Relaxed structures: amorphous SiO2/HfO2 with an oxide layer of 75% Pa and 25% Li

Each slab has the added oxide between SiO2 below and HfO2 above. Learned potentials melted, quenched and relaxed it. DFT then relaxed only its middle, for up to 12 steps.

A slab (Hf24Li2O112Pa6Si24), relaxed in r2SCAN:
168
Lattice="10.5 0 0 0 10.5 0 0 0 29" pbc="T T F"
O 1.223 1.496 5.2
O 0.797 4.043 5.193
O 8.543 4.627 5.169
O 10.306 6.548 5.191
O 5.775 4.204 5.43
O 3.434 2.932 5.484
O 0.224 9.252 5.528
Si 10.056 5 5.673
Si 1.808 2.898 5.809
Si 1.114 0.074 5.981
Si 7.151 4.893 5.993
O 6.842 6.506 6.025
O 2.092 7.518 6.021
O 2.669 10.062 6.034
Si 0.482 7.724 6.073
O 4.549 8.046 6.331
Si 4.738 3.371 6.387
Si 3.081 8.616 6.669
Si 5.918 7.465 6.962
O 5.706 2.26 7.157
O 0.391 0.531 7.349
O 10.038 4.964 7.304
O 1.788 3.089 7.446
O 7.397 4.171 7.439
O 6.677 8.809 7.444
O 8.363 1.619 7.534
O 4.088 4.281 7.583
O 0.072 7.45 7.648
Si 7.131 2.637 7.924
Si 9.507 0.617 8.157
O 2.691 8.867 8.234
Si 2.647 4.184 8.319
O 1.87 5.605 8.308
Si 0.286 5.98 8.329
O 5.611 6.534 8.254
O 8.942 9.605 8.261
Si 7.537 9.067 8.789
O 6.891 2.514 9.498
O 6.853 10.328 9.569
O 9.922 1.127 9.657
O 7.395 7.763 9.735
O 2.856 3.677 9.825
Si 6.177 6.658 9.767
Si 2.538 8.971 9.812
O 10.206 5.909 9.864
O 1.229 9.815 10.068
Si 6.722 1.2 10.407
O 6.724 5.286 10.354
O 3.863 9.644 10.445
O 2.385 7.505 10.514
Si 0.186 0.267 10.825
O 4.971 7.099 10.758
O 5.239 1.246 11.102
Si 2.438 4.055 11.325
Si 10.143 5.286 11.392
O 0.847 4.193 11.451
Si 3.541 6.941 11.488
O 7.72 1.281 11.644
O 9.637 9.858 11.621
O 8.727 4.609 11.749
Si 4.587 10.373 11.688
O 1.085 1.224 11.809
O 3.235 5.379 11.844
Si 7.136 4.981 11.913
O 3.009 2.913 12.32
O 5.792 9.53 12.379
O 6.212 3.914 12.608
O 3.427 0.318 12.749
O 10.437 6.264 12.658
Si 2.319 1.51 12.81
Li 6.515 2.202 12.789
O 6.942 6.387 12.777
O 3.658 7.769 12.869
Hf 8.34 10.436 12.996
Li 4.503 4.057 13.301
O 0.958 8.39 13.704
O 9.823 0.893 13.926
Pa 5.925 7.859 13.867
Si 0.282 6.978 14.061
O 7.793 8.827 14.09
O 7.107 1.158 14.186
O 1.99 1.72 14.38
Hf 2.693 8.283 14.719
O 1.61 6.321 14.916
O 4.556 9.192 14.938
O 4.327 6.608 15.043
O 3.84 3.812 15.077
O 9.579 7.041 15.162
Pa 0.355 1.049 15.634
O 1.51 9.791 15.775
Hf 3.107 5.382 15.993
O 5.298 0.698 16.239
Pa 7.333 1.498 16.152
O 9.274 2.68 16.221
O 6.561 7.97 16.218
O 8.991 10.315 16.158
O 6.065 3.096 16.328
Hf 4.173 2.406 16.538
Pa 8.649 8.281 16.681
O 3.04 8.17 16.797
Pa 5.006 9.212 17.176
O 2.624 3.655 17.255
O 3.179 0.608 17.51
O 7.335 5.523 17.748
O 10.473 8.406 17.687
O 0.506 0.659 17.807
O 10.336 5.749 17.825
Pa 8.91 4.179 17.93
Hf 1.765 9.422 17.931
O 7.02 10.125 17.851
O 3.583 5.856 17.966
O 7.624 2.337 18.411
O 4.595 2.538 18.645
O 5.516 7.725 18.916
O 8.449 7.76 18.961
O 3.638 9.223 18.968
O 10.213 3.242 19.1
Hf 3.284 4.089 19.115
Hf 10.341 6.922 19.373
O 1.659 7.83 19.384
Hf 7.253 0.784 19.501
Hf 3.589 0.93 19.503
Hf 6.923 6.426 19.479
Hf 0.345 1.475 19.62
Hf 3.557 7.111 19.562
O 2.177 2.481 19.733
O 9.065 0.274 20.036
O 5.171 5.334 20.034
O 8.805 5.397 20.003
O 1.762 10.496 20.009
O 5.416 0.22 20.074
O 2.082 5.398 20.08
O 0.123 1.346 21.674
O 3.629 1.342 21.669
O 7.134 1.343 21.669
O 0.132 6.598 21.683
O 3.639 6.597 21.674
O 7.133 6.596 21.678
O 0.13 4.072 21.872
O 3.633 4.069 21.86
O 7.133 4.068 21.869
O 0.128 9.318 21.875
O 3.629 9.317 21.868
O 7.133 9.315 21.87
Hf 1.883 5.188 22.158
Hf 5.383 5.186 22.157
Hf 8.88 5.187 22.164
Hf 1.879 10.435 22.157
Hf 5.381 10.431 22.151
Hf 8.879 10.435 22.158
Hf 0.129 2.599 23.258
Hf 3.631 2.6 23.25
Hf 7.13 2.595 23.255
Hf 3.632 7.848 23.261
Hf 7.131 7.848 23.264
Hf 0.13 7.851 23.268
O 1.879 1.307 23.625
O 5.382 1.303 23.62
O 8.877 1.304 23.631
O 1.889 6.556 23.633
O 5.382 6.553 23.634
O 8.88 6.555 23.64
O 1.884 3.748 23.68
O 5.378 3.745 23.681
O 8.878 3.746 23.688
O 1.88 8.999 23.688
O 5.38 8.997 23.684
O 8.878 8.999 23.692

A slab (Hf24Li2O112Pa6Si24), relaxed in r2SCAN:
168
Lattice="10.5 0 0 0 10.5 0 0 0 29" pbc="T T F"
O 5.078 5.465 5.15
O 4.267 8.167 5.096
O 4.216 2.88 5.224
O 3.462 0.288 5.339
O 9.48 2.924 5.536
O 1.594 2.156 5.618
O 6.843 3.628 5.589
O 1.657 8.867 5.735
Si 5.261 3.991 5.85
Si 5.203 6.975 5.775
Si 3.259 9.254 5.846
Si 3.172 1.799 5.895
O 6.788 7.422 5.878
O 10.28 0.239 5.971
O 8.656 5.58 6.059
O 9.494 8.159 6.107
Si 0.085 1.847 6.168
Si 8.335 3.964 6.163
Si 8.275 7.118 6.539
Si 0.212 9.227 6.459
O 4.516 6.729 7.215
O 3.715 9.208 7.417
O 3.427 1.845 7.506
O 4.916 3.97 7.462
O 8.313 3.641 7.744
O 0.013 2.103 7.769
O 0.502 9.185 8.077
O 8.092 7.309 8.16
Si 3.869 7.798 8.214
Si 4.4 2.756 8.435
Si 9.313 2.744 8.637
O 2.362 7.375 8.642
O 5.733 1.923 8.83
Si 1.012 8.037 9.101
O 8.264 1.606 9.187
O 10.444 6.826 9.195
O 4.855 7.986 9.454
Si 8.908 7.184 9.568
O 3.658 3.307 9.788
Si 6.891 2.008 9.919
O 10.038 3.216 10.021
O 9.031 8.646 10.348
O 6.96 3.564 10.42
O 8.314 5.965 10.445
O 1.143 8.867 10.482
O 10.297 0.601 10.6
O 5.815 5.978 10.905
Si 5.313 7.513 10.915
O 6.515 0.895 11.036
Si 10.252 9.551 10.974
Si 0.101 2.124 11.123
Si 7.133 5.037 11.081
Si 2.903 3.467 11.245
O 1.702 2.348 11.284
O 2.203 4.934 11.448
O 6.45 8.605 11.403
O 4.038 7.617 11.902
Si 6.237 10.123 12.002
O 4.618 10.13 12.346
O 0.926 7.021 12.428
O 9.827 2.195 12.539
O 3.896 3.296 12.522
O 7.406 4.742 12.63
O 10.291 9.384 12.617
Si 1.495 5.543 12.787
Li 4.724 1.665 12.996
Si 3.995 8.763 13.059
Si 0.921 8.391 13.28
O 7.023 10.469 13.348
O 0.352 4.59 13.373
O 2.424 9.054 13.395
O 2.576 5.773 14.032
Si 7.018 4.214 14.116
Li 8.913 10.066 14.061
O 6.037 2.896 14.252
O 4.897 8.216 14.281
Pa 10.206 2.876 14.529
O 4.287 0.761 14.714
O 2.19 2.944 14.712
O 5.979 5.372 14.691
O 0.753 0.775 14.837
Pa 3.952 4.159 14.794
O 0.498 8.095 14.803
O 8.401 3.984 14.88
O 8.428 1.313 15.27
O 7.694 9.068 15.368
Pa 6.562 0.672 15.503
Pa 2.517 0.94 15.722
Pa 6.461 7.509 15.742
Pa 1.925 7.232 16.149
O 3.845 5.872 16.336
O 8.03 6.356 16.349
O 4.097 2.758 16.352
O 2.78 9.224 16.364
O 5.504 9.584 16.528
O 0.13 2.909 16.581
O 0.557 5.8 16.577
O 6.082 1.355 17.7
Hf 9.448 6.131 17.845
O 5.63 7.465 17.903
O 0.48 7.991 17.888
O 0.575 0.554 18.023
O 8.509 0.636 18.103
O 3.36 0.739 18.074
O 5.733 4.276 18.094
Hf 4.269 9.277 18.091
Hf 9.68 2.327 18.211
O 8.732 4.211 18.178
O 3.075 7.526 18.208
O 8.419 7.937 18.213
O 3.11 4.196 18.299
Hf 4.528 2.571 18.402
Hf 4.41 5.824 18.467
Hf 9.711 9.52 18.573
O 0.588 5.867 19.386
O 5.83 9.561 19.435
Hf 7.01 0.807 19.544
Hf 1.876 0.694 19.598
O 0.635 2.594 19.554
Hf 7.146 4.259 19.598
Hf 6.977 7.732 19.627
Hf 1.763 4.259 19.717
Hf 1.65 7.679 19.67
O 5.851 5.996 19.934
O 8.398 2.444 20.021
O 5.869 2.496 19.952
O 8.364 6.04 19.967
O 0.567 9.444 20.041
O 3.089 9.441 19.958
O 3.129 2.386 20.09
O 3.081 5.983 20.148
O 8.327 9.535 20.136
O 1.968 0.729 21.737
O 7.217 0.726 21.737
O 1.967 4.227 21.738
O 7.215 4.228 21.739
O 1.967 7.728 21.736
O 7.218 7.724 21.736
O 4.495 0.728 21.938
O 9.747 0.725 21.937
O 4.495 4.231 21.937
O 9.745 4.222 21.938
O 4.496 7.729 21.935
O 9.746 7.725 21.934
Hf 3.385 2.479 22.221
Hf 8.634 2.474 22.223
Hf 3.384 5.98 22.222
Hf 8.635 5.975 22.221
Hf 3.385 9.477 22.222
Hf 8.636 9.476 22.221
Hf 0.723 0.723 23.324
Hf 5.97 0.726 23.324
Hf 0.721 4.223 23.324
Hf 5.97 4.228 23.325
Hf 0.72 7.724 23.323
Hf 5.973 7.726 23.323
O 2.019 2.475 23.695
O 4.825 2.48 23.75
O 7.265 2.476 23.693
O 10.077 2.473 23.749
O 2.019 5.978 23.695
O 4.828 5.98 23.748
O 7.269 5.979 23.696
O 10.078 5.974 23.746
O 2.019 9.476 23.695
O 4.827 9.476 23.748
O 7.267 9.479 23.693
O 10.077 9.474 23.748

A slab (Hf24Li2O112Pa6Si24), relaxed in r2SCAN:
168
Lattice="10.5 0 0 0 10.5 0 0 0 29" pbc="T T F"
O 6.141 0.869 5.177
O 4.824 8.987 5.297
O 6.362 3.542 5.403
O 5.346 5.989 5.355
O 8.602 1.873 5.463
O 3.577 0.885 5.797
Si 7.016 2.098 5.803
Si 4.957 0.007 5.905
O 0.947 1.643 5.937
O 10.083 3.88 5.926
O 1.465 5.712 6.031
O 9.335 6.486 5.987
Si 5.143 7.518 5.965
Si 9.977 2.309 6.272
Si 5.979 4.816 6.333
O 6.708 7.78 6.445
Si 10.425 5.354 6.483
Si 2.174 0.802 6.617
O 1.809 9.721 6.589
O 3.753 7.246 6.828
Si 7.979 6.825 6.863
O 7.331 5.355 7.052
Si 2.366 6.455 7.182
O 6.782 2.084 7.416
O 5.356 10.391 7.502
O 5.014 4.557 7.613
O 1.222 7.476 7.727
O 9.706 1.882 7.819
Si 1.21 9.049 7.937
O 10.347 5.186 8.098
O 2.41 1.189 8.213
O 8.545 7.534 8.183
O 10.334 9.829 8.212
Si 6.513 0.741 8.273
O 2.702 5.34 8.309
O 7.905 10.429 8.292
Si 9.359 0.531 8.653
Si 4.13 4.897 8.93
O 2.314 9.251 9.119
Si 2.515 0.294 9.583
Si 7.853 7.26 9.591
Si 9.977 5.107 9.69
O 6.245 1.094 9.813
O 4.12 3.59 9.872
O 4.506 6.153 9.949
O 6.606 8.08 9.898
Li 4.823 8.187 9.934
O 8.542 5.964 10.138
O 9.388 0.869 10.246
O 9.783 3.658 10.2
O 3.916 0.328 10.32
O 0.566 6.091 10.438
O 1.383 0.571 10.651
Si 5.275 0.76 11.066
Li 8.387 3.271 11.232
Si 10.485 0.636 11.435
Si 4.145 3.369 11.504
Si 4.236 6.203 11.613
O 5.143 2.156 11.867
O 2.638 2.981 11.885
O 2.661 6.38 11.92
Si 1.062 6.04 11.976
O 5.095 7.493 12.037
O 5.691 10.039 11.985
O 4.673 4.751 12.165
O 10.025 9.796 12.205
O 0.329 1.817 12.539
O 0.639 4.521 12.485
O 7.901 4.508 12.509
O 7.711 8.495 12.472
Si 6.092 8.642 12.725
Si 1.324 3.116 12.821
O 0.243 6.847 13.079
Si 8.843 9.405 13.31
O 8.274 0.357 13.736
Pa 8.927 5.113 13.985
O 1.502 9.176 13.956
O 3.569 0.835 14.092
O 5.843 8.607 14.292
O 1.673 3.093 14.38
O 9.21 3.145 14.634
O 9.243 8.49 14.604
Pa 1.651 0.678 14.854
O 4.489 3.779 15.218
O 7.191 5.935 15.171
O 2.343 6.03 15.205
Pa 0.981 7.639 15.206
Hf 8.396 1.489 15.424
Hf 4.754 1.669 15.53
O 6.63 2.439 15.562
O 10.068 5.83 15.582
O 10.222 0.73 16.046
Hf 2.639 4.223 16.069
Pa 6.992 8.089 16.084
O 2.862 1.917 16.301
O 1.943 9.811 16.334
O 7.504 10.181 16.293
O 4.902 10.46 16.612
Pa 6.056 4.635 16.69
O 5.601 6.684 17.031
O 8.23 4.456 17.381
O 0.818 7.219 17.382
O 1.113 4.385 17.457
O 4.048 4.495 17.541
O 8.523 7.249 17.451
O 8.28 1.763 17.66
Hf 9.914 5.596 17.729
O 5.039 2.041 17.774
Pa 3.089 0.267 18.095
Hf 6.501 0.385 18.123
O 1.229 1.714 18.076
O 6.493 8.761 18.134
Hf 10.053 0.581 18.201
O 3.154 8.602 18.168
O 0.97 9.793 18.943
O 6.321 4.175 18.991
O 8.524 9.936 18.954
Hf 8.121 3.144 19.23
Hf 1.443 7.898 19.204
Hf 1.145 3.265 19.345
Hf 4.797 8.05 19.295
Hf 8.181 8.041 19.316
O 4.852 10.084 19.268
Hf 4.494 3.29 19.372
O 9.867 4.341 19.375
O 10.013 7.027 19.649
O 2.808 4.209 19.723
O 3.146 1.648 19.795
O 6.695 1.651 19.795
O 9.886 1.809 19.803
O 3.102 6.96 19.895
O 6.513 7.01 19.87
O 1.264 2.916 21.463
O 4.758 2.918 21.461
O 8.266 2.915 21.46
O 1.263 8.165 21.458
O 4.758 8.167 21.458
O 8.266 8.165 21.455
O 8.268 5.639 21.647
O 1.267 0.389 21.652
O 4.766 0.392 21.652
O 8.267 0.39 21.654
O 1.269 5.637 21.654
O 4.766 5.641 21.653
Hf 3.016 1.51 21.945
Hf 6.517 1.507 21.944
Hf 10.018 1.507 21.945
Hf 3.016 6.758 21.944
Hf 6.518 6.757 21.939
Hf 10.019 6.756 21.941
Hf 1.267 4.172 23.047
Hf 4.766 4.175 23.044
Hf 8.268 4.173 23.04
Hf 1.266 9.42 23.043
Hf 4.766 9.424 23.042
Hf 8.267 9.419 23.041
O 3.015 2.882 23.417
O 6.516 2.883 23.412
O 10.017 2.88 23.416
O 3.014 8.132 23.413
O 6.517 8.131 23.407
O 10.016 8.128 23.41
O 3.018 0.073 23.471
O 6.516 0.071 23.47
O 10.018 0.07 23.472
O 3.019 5.324 23.474
O 6.52 5.323 23.468
O 10.016 5.322 23.47

A slab (Hf24Li2O112Pa6Si24), relaxed in r2SCAN:
168
Lattice="10.5 0 0 0 10.5 0 0 0 29" pbc="T T F"
O 1.266 4.502 5.233
O 0.423 7.21 5.342
O 9.204 5.132 5.41
O 2.024 1.841 5.559
O 6.231 4.824 5.598
O 1.295 9.807 5.626
O 7.524 7.031 5.667
O 6.347 9.361 5.748
Si 0.225 5.643 5.798
O 9.134 9.117 5.781
O 3.734 3.728 5.942
Si 7.704 5.474 6.004
Si 2.143 3.384 6.062
Si 0.193 8.676 6.066
Si 7.675 8.526 6.228
O 3.873 10.435 6.15
Si 2.305 0.413 6.292
Si 4.957 4.532 6.626
Si 5.14 9.681 6.823
O 4.251 5.845 7.265
O 0.579 5.734 7.391
O 1.551 3.405 7.604
O 7.866 5.01 7.553
O 4.654 8.32 7.562
O 0.396 8.59 7.658
O 5.615 3.677 7.843
O 2.048 0.667 7.876
O 7.579 8.41 7.854
O 5.914 10.472 8.025
O 7.849 2.363 8.292
Si 7.139 3.821 8.372
Si 4.088 7.032 8.352
Si 1.022 4.642 8.516
O 2.556 7.418 8.703
Si 7.001 9.549 8.848
Si 1.189 8.236 9.006
O 8.186 0 9.343
Si 2.138 0.538 9.5
O 2.215 5.048 9.616
Si 7.732 1.509 9.655
O 4.888 6.695 9.687
O 0.014 4.294 9.774
O 1.661 9.543 9.833
O 3.677 0.806 9.931
O 7.17 4.311 9.915
O 0.124 7.484 9.903
O 6.44 8.714 10.141
O 6.207 1.558 10.185
O 1.171 1.485 10.44
O 8.713 2.055 10.768
Si 4.769 1.519 10.889
Si 1.196 4.779 10.875
Si 5.714 7.439 10.862
O 8.886 6.081 10.988
Si 7.641 5.114 11.235
Si 10.126 7.017 11.345
O 4.253 2.941 11.458
O 6.504 6.217 11.591
O 0.821 6.013 11.85
O 1.616 3.618 11.911
Si 1.071 2.063 11.957
O 4.747 8.039 12.008
O 4.945 0.736 12.317
Si 8.575 2.428 12.324
O 9.793 8.259 12.328
O 8.036 3.976 12.364
O 10.148 2.168 12.754
O 7.293 8.963 12.95
O 2.12 1.399 12.986
O 7.734 1.37 13.196
Pa 3.787 2.663 13.55
Si 8.617 8.184 13.485
Si 4.434 7.753 13.57
Hf 6.254 0.02 13.687
O 8.629 6.583 13.821
O 2.876 8.19 13.805
O 5.594 3.434 13.988
O 4.899 6.309 14.074
Li 9.187 0.506 14.464
O 5.142 8.906 14.557
O 4.214 0.934 14.794
O 8.89 8.989 14.89
O 3.355 4.408 15.028
O 1.12 10.477 15.319
Pa 2.962 9.696 15.365
Pa 5.712 4.926 15.549
O 6.84 0.215 15.594
O 0.482 6.95 15.626
O 7.721 4.247 15.765
Pa 9.148 5.835 15.79
O 9.138 1.778 15.863
O 0.461 4.34 15.908
Hf 2.022 5.681 15.902
O 6.999 6.785 15.88
Li 10.384 8.903 16.084
O 3.211 7.511 16.364
Hf 7.279 8.803 16.452
Pa 0.448 2.034 16.817
O 5.544 2.85 16.771
O 2.444 2.423 16.988
Hf 7.41 1.742 17.096
O 8.932 7.719 17.225
O 3.189 10.418 17.43
O 8.161 10.223 17.633
O 5.38 5.553 17.706
O 0.519 0.14 17.805
O 2.469 5.582 17.823
Hf 4.161 1.786 17.918
O 5.715 8.478 17.926
O 9.255 5.19 18.004
O 5.883 0.753 18.078
Hf 4.049 7.164 18.145
O 9.163 2.009 18.387
O 7.199 3.32 18.893
O 0.666 3.391 18.981
O 3.993 3.358 19.239
Pa 9.264 7.149 19.269
O 3.054 8.328 19.308
Hf 2.103 10.024 19.284
Hf 9.381 10.449 19.31
Hf 9.145 3.826 19.425
Hf 5.73 4.571 19.429
O 0.138 8.72 19.386
Hf 2.194 4.533 19.488
Hf 6.104 9.864 19.475
O 7.84 8.64 19.665
O 3.932 0.552 19.823
O 4.064 5.878 19.94
O 7.563 5.735 19.967
O 0.504 5.857 19.981
O 7.542 0.655 20.057
O 0.593 0.754 20.101
O 2.274 4.631 21.596
O 5.778 4.622 21.599
O 9.274 4.626 21.596
O 2.269 9.877 21.595
O 5.776 9.873 21.601
O 9.266 9.876 21.599
O 2.275 1.901 21.797
O 5.775 1.898 21.804
O 9.273 1.901 21.8
O 5.771 7.147 21.789
O 2.272 7.153 21.781
O 9.27 7.151 21.785
Hf 0.521 0.787 22.085
Hf 4.022 0.787 22.091
Hf 7.523 0.784 22.092
Hf 0.521 6.036 22.074
Hf 4.02 6.034 22.079
Hf 7.522 6.032 22.079
Hf 2.275 3.373 23.181
Hf 5.776 3.369 23.186
Hf 9.276 3.372 23.184
Hf 2.271 8.617 23.175
Hf 5.773 8.614 23.179
Hf 9.271 8.615 23.178
O 0.523 4.662 23.547
O 0.517 9.906 23.55
O 0.526 2.221 23.613
O 4.024 2.221 23.618
O 7.526 2.219 23.62
O 4.022 4.66 23.551
O 7.526 4.659 23.554
O 0.522 7.466 23.601
O 4.019 7.465 23.605
O 7.521 7.463 23.606
O 4.017 9.905 23.553
O 7.52 9.903 23.559

A slab (Hf24Li2O112Pa6Si24), relaxed in r2SCAN:
168
Lattice="10.5 0 0 0 10.5 0 0 0 29" pbc="T T F"
O 4.432 2.27 5.01
O 1.666 3.479 5.127
O 6.175 0.134 5.295
O 7.003 2.709 5.428
O 9.395 3.806 5.354
Si 5.783 1.675 5.737
Si 3.135 2.977 5.743
O 8.606 9.774 5.679
O 7.207 5.324 5.97
O 6.801 7.912 5.952
O 0.163 8.031 6.002
Si 0.353 3.848 6.078
Si 7.929 3.869 6.081
Si 7.053 9.508 6.122
O 0.58 0.2 6.236
O 3.737 4.37 6.308
Si 10.016 9.482 6.419
O 2.503 6.864 6.455
O 2.725 1.775 6.749
O 0.433 5.36 6.695
Si 6.63 6.561 6.857
Si 0.928 6.899 6.908
Si 3.577 5.791 7.054
O 5.041 6.431 7.146
Si 1.262 1.297 7.238
O 0.365 2.667 7.225
O 5.627 1.62 7.372
O 8.175 3.65 7.667
O 6.676 9.743 7.695
O 9.646 9.429 7.987
O 7.392 6.573 8.302
Si 6.426 0.661 8.429
O 2.892 5.455 8.485
O 0.65 7.372 8.463
O 1.536 0.612 8.667
O 7.923 1.244 8.692
Si 8.577 2.669 8.993
Si 10.205 8.521 9.192
O 9.997 2.001 9.543
O 5.746 0.243 9.791
Si 7.617 7.065 9.834
Si 0.488 0.75 9.896
Si 2.532 5.059 10.036
O 9.033 7.789 9.957
O 2.585 3.43 10.098
O 6.417 8.097 10.213
O 0.191 9.681 10.239
O 8.01 3.382 10.323
O 1.094 5.497 10.71
Si 6.241 9.582 10.827
O 7.779 5.889 10.915
O 5.701 4.416 11.066
O 3.586 5.745 11.068
O 1.248 1.315 11.199
O 3.88 1.488 11.255
Si 2.534 2.338 11.293
Si 7.295 4.41 11.348
O 7.526 10.086 11.635
O 4.889 9.588 11.757
Si 4.735 5.223 12.11
Si 0.635 5.535 12.294
Si 4.541 0.573 12.407
Li 4.035 7.921 12.38
O 10.293 6.893 12.649
Li 0.385 2.276 12.726
O 2.187 2.966 12.712
O 10.203 4.253 12.703
O 5.891 1.341 12.925
O 5.292 6.543 12.851
O 7.408 4.117 12.954
O 4.431 4.119 13.281
O 1.906 5.608 13.307
O 3.58 0.283 13.613
O 9.27 9.138 13.61
Pa 7.68 0.008 13.761
Si 9.496 7.564 13.905
O 6.292 8.872 13.869
O 8.531 2.017 13.964
O 3.073 7.96 14.033
O 8.193 6.683 14.305
Pa 6.031 3.093 14.485
O 0.484 2.449 14.683
Pa 9.384 3.839 14.731
Pa 2.489 3.627 14.785
Pa 6.1 7.182 14.914
Hf 1.838 6.739 15.102
Hf 3.226 9.569 15.148
O 0.449 4.968 15.318
O 5.974 5.292 15.307
O 10.428 7.567 15.26
O 1.684 0.172 15.438
O 6.585 0.846 15.414
O 4.354 2.587 15.376
O 3.113 5.368 15.677
O 4.857 9.07 16.197
O 7.341 3.347 16.266
O 7.485 8.766 16.376
Hf 0.541 1.26 16.539
O 2.274 8.186 16.489
O 2.127 2.778 16.729
O 9.752 10.227 16.763
O 9.609 2.765 16.916
Hf 6.194 10.239 17.096
Pa 9.493 8.281 17.415
Si 8.113 2.752 17.577
O 8.486 6.462 17.921
O 7.666 1.247 18.049
O 4.483 0.861 18.061
O 1.235 6.193 18.113
O 1.449 0.891 18.266
O 4.336 6.714 18.255
Hf 2.593 7.668 18.364
Hf 3 2.392 18.531
O 0.743 8.698 18.844
O 8.044 3.733 18.866
O 4.388 3.769 18.948
O 6.217 9.544 19
O 8.668 8.978 19.167
O 1.551 3.451 19.429
Hf 8.126 5.538 19.608
Hf 4.592 5.498 19.733
O 3.085 9.157 19.694
Hf 1.111 5.231 19.835
Hf 8.012 0.182 19.854
Hf 1.221 10.316 19.879
Hf 4.663 10.455 19.872
O 9.891 0.817 20.321
O 2.929 1.175 20.342
O 6.395 6.201 20.303
O 2.779 6.287 20.34
O 9.854 6.09 20.371
O 6.299 1.115 20.479
O 1.104 5.111 22.02
O 4.604 5.113 22.018
O 8.113 5.112 22.02
O 1.106 10.361 22.019
O 4.607 10.365 22.019
O 8.113 10.36 22.02
O 1.105 2.389 22.215
O 4.602 2.392 22.212
O 8.103 2.389 22.217
O 1.102 7.639 22.218
O 4.601 7.64 22.215
O 8.099 7.638 22.218
Hf 2.853 1.277 22.502
Hf 6.351 1.279 22.503
Hf 9.854 1.276 22.503
Hf 2.851 6.528 22.504
Hf 6.35 6.527 22.505
Hf 9.851 6.526 22.505
Hf 1.105 3.862 23.604
Hf 4.602 3.863 23.602
Hf 8.106 3.862 23.604
Hf 1.103 9.113 23.605
Hf 4.602 9.114 23.604
Hf 8.103 9.112 23.604
O 2.855 2.717 24.029
O 6.351 2.718 24.028
O 9.854 2.716 24.026
O 2.852 5.159 23.977
O 6.354 5.157 23.974
O 9.855 5.157 23.979
O 2.853 7.968 24.03
O 6.348 7.966 24.032
O 9.85 7.966 24.029
O 2.852 10.408 23.975
O 6.354 10.408 23.974
O 9.854 10.406 23.977
